Relaxed structures from a DFT study of these cases:
- B in place of one Rh atom 0.2 Å below the Al/Rh-terminated RhAl(110) surface
- B in place of one Rh atom 2.3 Å below the Al/Rh-terminated RhAl(110) surface
- B in place of one Rh atom 4.3 Å below the Al/Rh-terminated RhAl(110) surface

They can include metastable forms, forms that only their symmetry keeps from distorting, and reference structures, such as a clean host or a free molecule. Many lattices were held, and may come from another functional. Learned potentials proposed many of the starting structures, and made any amorphous part.

A slab (36 Al, 1 B and 35 Rh atoms), relaxed in rev-vdW-DF2 with the first 24 atoms held:
72
Lattice="8.9631 0 0 -2.9877 8.4505 0 0 0 24.1" pbc="T T F"
Rh 4.482 0 5.5
Al 1.992 0.704 5.5
Rh -0.498 1.408 5.5
Al 5.975 2.113 5.5
Rh 3.486 2.817 5.5
Al 0.996 3.521 5.5
Rh -1.494 4.225 5.5
Al 4.979 4.929 5.5
Rh 2.49 5.634 5.5
Al 0 6.338 5.5
Rh -2.49 7.042 5.5
Al 3.984 7.746 5.5
Al 0 0 7.613
Rh 6.473 0.704 7.613
Al 3.984 1.408 7.613
Rh 1.494 2.113 7.613
Al -0.996 2.817 7.613
Rh 5.477 3.521 7.613
Al 2.988 4.225 7.613
Rh 0.498 4.929 7.613
Al -1.992 5.634 7.613
Rh 4.482 6.338 7.613
Al 1.992 7.042 7.613
Rh -0.498 7.746 7.613
Rh 4.484 0.004 9.719
Al 1.985 0.723 9.702
Rh 8.46 1.409 9.727
Al 5.976 2.112 9.716
Rh 3.493 2.821 9.728
Al 0.999 3.512 9.709
Rh 7.467 4.22 9.726
Al 4.98 4.93 9.716
Rh 2.493 5.629 9.724
Al 0.002 6.333 9.704
Rh 6.468 7.044 9.719
Al 3.983 7.745 9.714
Al 8.959 0.005 11.845
Rh 6.478 0.704 11.834
Al 3.983 1.416 11.842
Rh 1.492 2.116 11.837
Rh 5.488 3.52 11.849
Rh 0.503 4.91 11.804
Al 6.966 5.631 11.822
Rh 4.471 6.329 11.84
Al 1.997 7.042 11.82
Rh -0.507 7.773 11.778
Al -0.988 2.817 11.86
Al 2.984 4.215 11.856
Al -0.01 6.389 13.764
Rh -0.481 1.422 13.922
Rh 3.466 2.808 13.921
Rh -1.431 4.275 13.942
Rh 2.418 5.62 13.926
Rh 6.469 7.029 13.895
Rh 1.501 8.443 13.897
Al 1.998 0.673 13.987
Al 5.985 2.107 13.979
Al 4.973 4.905 13.982
Al 3.995 7.739 13.981
Al 0.985 3.551 14.128
B 0.236 5.402 15.73
Rh -0.412 7.45 15.912
Rh 6.489 0.679 15.974
Rh 1.536 1.995 15.993
Rh 5.511 3.478 15.968
Rh 4.449 6.291 15.959
Al -0.971 2.799 16.127
Al 3.019 4.166 16.124
Al 3.997 1.322 16.17
Al 6.868 5.567 16.205
Al 2.062 7.019 16.165
Al -2.962 8.376 16.165

A slab (36 Al, 1 B and 35 Rh atoms), relaxed in rev-vdW-DF2 with the first 24 atoms held:
72
Lattice="8.9631 0 0 -2.9877 8.4505 0 0 0 24.1" pbc="T T F"
Rh 4.482 0 5.5
Al 1.992 0.704 5.5
Rh -0.498 1.408 5.5
Al 5.975 2.113 5.5
Rh 3.486 2.817 5.5
Al 0.996 3.521 5.5
Rh -1.494 4.225 5.5
Al 4.979 4.929 5.5
Rh 2.49 5.634 5.5
Al 0 6.338 5.5
Rh -2.49 7.042 5.5
Al 3.984 7.746 5.5
Al 0 0 7.613
Rh 6.473 0.704 7.613
Al 3.984 1.408 7.613
Rh 1.494 2.113 7.613
Al -0.996 2.817 7.613
Rh 5.477 3.521 7.613
Al 2.988 4.225 7.613
Rh 0.498 4.929 7.613
Al -1.992 5.634 7.613
Rh 4.482 6.338 7.613
Al 1.992 7.042 7.613
Rh -0.498 7.746 7.613
Al 1.999 0.708 9.716
Rh -0.498 1.409 9.726
Al 5.968 2.109 9.716
Rh 3.486 2.822 9.725
Al 0.995 3.521 9.709
Rh 7.452 4.219 9.71
Al 4.978 4.931 9.709
Rh 2.49 5.634 9.728
Al 0.001 6.336 9.709
Rh -2.472 7.049 9.71
Al 3.984 7.746 9.709
Rh 1.494 8.446 9.724
Al 0.006 0.001 11.836
Rh 6.464 0.692 11.823
Al 3.984 1.408 11.845
Rh 1.503 2.125 11.823
Al 7.96 2.816 11.836
Rh 5.47 3.528 11.83
Rh 0.494 4.928 11.806
Al -1.992 5.634 11.836
Rh 4.486 6.34 11.806
Rh -0.49 7.739 11.83
Al 2.972 4.273 11.891
Al 2.007 6.995 11.89
Rh 4.476 0.004 13.893
Al 1.978 0.697 13.949
Rh -0.498 1.409 13.886
Al 5.989 2.12 13.949
Rh 3.492 2.811 13.892
Al 1.041 3.558 13.944
Rh -1.461 4.243 13.91
Al 4.922 4.928 13.948
Al 0.056 6.341 13.947
Rh 6.44 7.026 13.91
Al 3.939 7.712 13.944
B 2.487 5.643 15.373
Rh 6.485 0.699 15.947
Rh 1.481 2.12 15.946
Rh 5.51 3.534 15.947
Rh 0.706 5.005 15.934
Rh 4.272 6.268 15.934
Rh -0.532 7.735 15.948
Al 8.953 0.014 16.129
Al 3.983 1.41 16.141
Al -0.987 2.804 16.128
Al -1.993 5.635 16.092
Al 3.112 3.91 16.579
Al 1.863 7.365 16.591

A slab (36 Al, 1 B and 35 Rh atoms), relaxed in rev-vdW-DF2 with the first 24 atoms held:
72
Lattice="8.9631 0 0 -2.9877 8.4505 0 0 0 24.1" pbc="T T F"
Rh 4.482 0 5.5
Al 1.992 0.704 5.5
Rh -0.498 1.408 5.5
Al 5.975 2.113 5.5
Rh 3.486 2.817 5.5
Al 0.996 3.521 5.5
Rh -1.494 4.225 5.5
Al 4.979 4.929 5.5
Rh 2.49 5.634 5.5
Al 0 6.338 5.5
Rh -2.49 7.042 5.5
Al 3.984 7.746 5.5
Al 0 0 7.613
Rh 6.473 0.704 7.613
Al 3.984 1.408 7.613
Rh 1.494 2.113 7.613
Al -0.996 2.817 7.613
Rh 5.477 3.521 7.613
Al 2.988 4.225 7.613
Rh 0.498 4.929 7.613
Al -1.992 5.634 7.613
Rh 4.482 6.338 7.613
Al 1.992 7.042 7.613
Rh -0.498 7.746 7.613
Al 1.999 0.712 9.716
Rh 8.462 1.41 9.727
Al 5.965 2.112 9.716
Rh 3.484 2.82 9.727
Al 0.996 3.519 9.71
Rh 7.448 4.218 9.708
Al 4.978 4.929 9.708
Rh 2.49 5.632 9.728
Al 0.002 6.336 9.708
Rh -2.468 7.054 9.707
Al 3.984 7.745 9.708
Rh 1.496 8.442 9.725
Al 0.008 0.007 11.834
Rh 6.455 0.696 11.825
Al 3.99 1.383 11.841
Rh 1.503 2.121 11.828
Al 7.957 2.821 11.838
Rh 5.467 3.523 11.834
Rh 0.485 4.92 11.792
Al 6.965 5.634 11.829
Rh 4.495 6.34 11.79
Rh -0.483 7.747 11.833
Al 2.971 4.27 11.903
Al 2.013 6.976 11.902
Rh -0.499 1.431 13.89
Rh 3.508 2.753 13.879
Rh -1.471 4.255 13.909
Al -0.013 6.352 13.923
Rh 6.427 7.035 13.91
Al 3.978 7.767 13.919
Al 1.983 0.704 13.967
Al 5.977 2.119 13.966
Al 1.043 3.617 13.951
Al 4.876 4.97 13.951
Rh 1.531 8.331 13.986
B 2.197 6.456 14.996
Rh 1.462 2.194 15.93
Rh 5.471 3.607 15.924
Rh 0.742 5.209 15.939
Rh 4.104 6.405 15.934
Rh 6.463 0.768 15.991
Rh -0.565 7.797 15.987
Al 8.922 0.026 16.127
Al -1.006 2.855 16.117
Al 3.013 4.159 16.126
Al -1.993 5.679 16.09
Al 3.957 1.479 16.167
Al 1.823 7.472 16.951

A slab (36 Al, 1 B and 35 Rh atoms), relaxed in rev-vdW-DF2 with the first 24 atoms held:
72
Lattice="8.9631 0 0 -2.9877 8.4505 0 0 0 24.1" pbc="T T F"
Rh 4.482 0 5.5
Al 1.992 0.704 5.5
Rh -0.498 1.408 5.5
Al 5.975 2.113 5.5
Rh 3.486 2.817 5.5
Al 0.996 3.521 5.5
Rh -1.494 4.225 5.5
Al 4.979 4.929 5.5
Rh 2.49 5.634 5.5
Al 0 6.338 5.5
Rh -2.49 7.042 5.5
Al 3.984 7.746 5.5
Al 0 0 7.613
Rh 6.473 0.704 7.613
Al 3.984 1.408 7.613
Rh 1.494 2.113 7.613
Al -0.996 2.817 7.613
Rh 5.477 3.521 7.613
Al 2.988 4.225 7.613
Rh 0.498 4.929 7.613
Al -1.992 5.634 7.613
Rh 4.482 6.338 7.613
Al 1.992 7.042 7.613
Rh -0.498 7.746 7.613
Al 1.984 0.728 9.724
Rh -0.482 1.423 9.73
Al 5.965 2.098 9.715
Rh 3.466 2.819 9.732
Rh 7.438 4.216 9.676
Al 4.983 4.927 9.711
Rh 2.517 5.65 9.676
Rh -2.476 7.038 9.728
Al 3.995 7.748 9.717
Rh 1.485 8.438 9.728
Al 0.967 3.605 9.8
Al 0.014 6.295 9.776
Rh 6.476 0.674 11.818
Al 3.986 1.405 11.841
Al -0.991 2.821 11.805
Rh 5.505 3.511 11.824
Al 2.98 4.232 11.805
Al -1.864 5.594 11.814
Rh 4.477 6.309 11.819
Al 1.922 6.929 11.817
Rh -0.519 7.805 11.809
Al 5.976 8.443 11.84
Rh 1.454 2.23 11.903
B 0.656 4.496 12.468
Rh 8.477 1.34 13.919
Rh 3.521 2.765 13.917
Rh -1.342 4.173 13.853
Al 5.013 4.881 13.94
Rh 2.408 5.497 13.857
Al 0.014 6.303 13.95
Rh -2.459 6.978 13.869
Al 3.977 7.672 13.946
Rh 1.507 8.382 13.872
Al 2.01 0.656 14.007
Al 6.009 2.068 13.956
Al 1.063 3.323 14.25
Rh 6.493 0.637 15.944
Rh 5.531 3.478 15.934
Rh 4.477 6.257 15.92
Rh 0.513 4.889 16.038
Rh -0.473 7.667 15.976
Rh 1.548 1.962 16.114
Al 6.987 5.58 16.149
Al 4.041 1.337 16.16
Al -0.971 2.751 16.211
Al 3.015 4.148 16.209
Al 2.013 6.985 16.152
Al 5.982 8.342 16.158
